Relaxed surfaces of CaHfO3 (Pnma)

Miller indices refer to the conventional cell with roughly a = 5.7 Å, b = 8.0 Å, c = 5.6 Å. A slab's termination, or an adsorbate's site, needn't be the most stable one. Unless it was free, the lattice is the bulk crystal's, which may come from another functional.

A (010) slab (8 Ca, 8 Hf and 24 O atoms), relaxed in r2SCAN:
40
Lattice="5.555 0 0 0 5.7345 0 0 0 30.9581" pbc="T T F"
O 2.108 5.593 7.498
Ca 0.027 0.254 7.708
O 4.161 1.569 8.934
O 4.56 4.543 9.008
Hf 2.8 5.658 9.287
Hf 5.491 2.881 9.689
O 1.217 1.255 9.832
O 1.604 4.091 10.024
Ca 0.12 5.509 11.44
O 3.385 0.234 11.473
Ca 2.633 2.542 11.47
O 4.903 3.067 11.523
O 1.133 1.193 13
O 1.656 4.032 13.039
Hf 2.809 5.732 13.413
Hf 0.017 2.876 13.56
O 4.441 4.563 13.94
O 3.913 1.687 13.957
Ca 5.469 0.287 15.486
O 0.593 2.648 15.498
Ca 2.863 3.154 15.472
O 2.185 5.515 15.46
O 3.891 1.696 17.018
O 4.419 4.554 17.001
Hf 2.761 0.009 17.398
Hf 5.523 2.865 17.545
O 1.122 1.165 17.919
O 1.645 4.06 17.958
O 3.429 0.199 19.435
Ca 2.658 2.642 19.518
O 4.947 3.101 19.486
Ca 0.145 5.409 19.488
O 1.174 1.224 20.934
O 1.56 4.122 21.126
Hf 2.841 0.014 21.269
Hf 5.532 2.791 21.671
O 3.772 1.676 21.95
O 4.171 4.436 22.024
Ca 2.751 3.121 23.25
O 0.669 2.725 23.46

A (010) slab (12 Ca, 12 Hf and 36 O atoms), relaxed in r2SCAN with the first 26 atoms held:
60
Lattice="5.555 0 0 0 5.7345 0 0 0 37.3733" pbc="T T F"
O 3.881 1.713 13.925
O 4.451 4.58 13.925
Ca 5.482 0.288 15.479
O 0.577 2.647 15.479
Ca 2.85 3.155 15.479
O 2.2 5.515 15.479
O 3.881 1.713 17.033
O 4.451 4.58 17.033
Hf 2.777 0 17.471
Hf 0 2.867 17.471
O 1.104 1.154 17.91
O 1.674 4.021 17.91
O 3.355 0.22 19.464
Ca 2.705 2.579 19.464
O 4.978 3.087 19.464
Ca 0.073 5.446 19.464
O 1.104 1.154 21.017
O 1.674 4.021 21.017
Hf 2.777 0 21.456
Hf 0 2.867 21.456
O 3.881 1.713 21.894
O 4.451 4.58 21.894
Ca 5.482 0.288 23.448
O 0.577 2.647 23.448
Ca 2.85 3.155 23.448
O 2.2 5.515 23.448
O 0.519 2.587 7.535
O 2.258 5.455 7.535
Ca 0.141 0.351 7.708
Ca 2.637 3.218 7.708
O 3.826 1.759 9.07
O 4.506 4.626 9.07
Hf 2.798 0.017 9.469
Hf 5.534 2.884 9.469
O 1.051 1.087 9.881
O 1.727 3.954 9.881
O 3.348 0.22 11.497
Ca 2.715 2.575 11.508
O 4.984 3.088 11.497
Ca 0.062 5.442 11.508
O 1.104 1.155 13.044
O 1.673 4.022 13.044
Hf 0 2.866 13.485
Hf 2.777 5.733 13.485
O 3.914 1.681 24.967
O 4.418 4.548 24.967
Hf 2.775 0.014 25.425
Hf 0.002 2.881 25.425
O 1.124 1.177 25.901
O 1.653 4.044 25.901
O 3.378 0.194 27.43
O 4.954 3.062 27.43
Ca 2.631 2.638 27.564
Ca 0.146 5.505 27.564
O 1.218 1.309 29.005
O 1.56 4.176 29.005
Hf 5.437 2.866 29.33
Hf 2.895 5.733 29.33
O 3.886 1.717 29.771
O 4.446 4.584 29.771
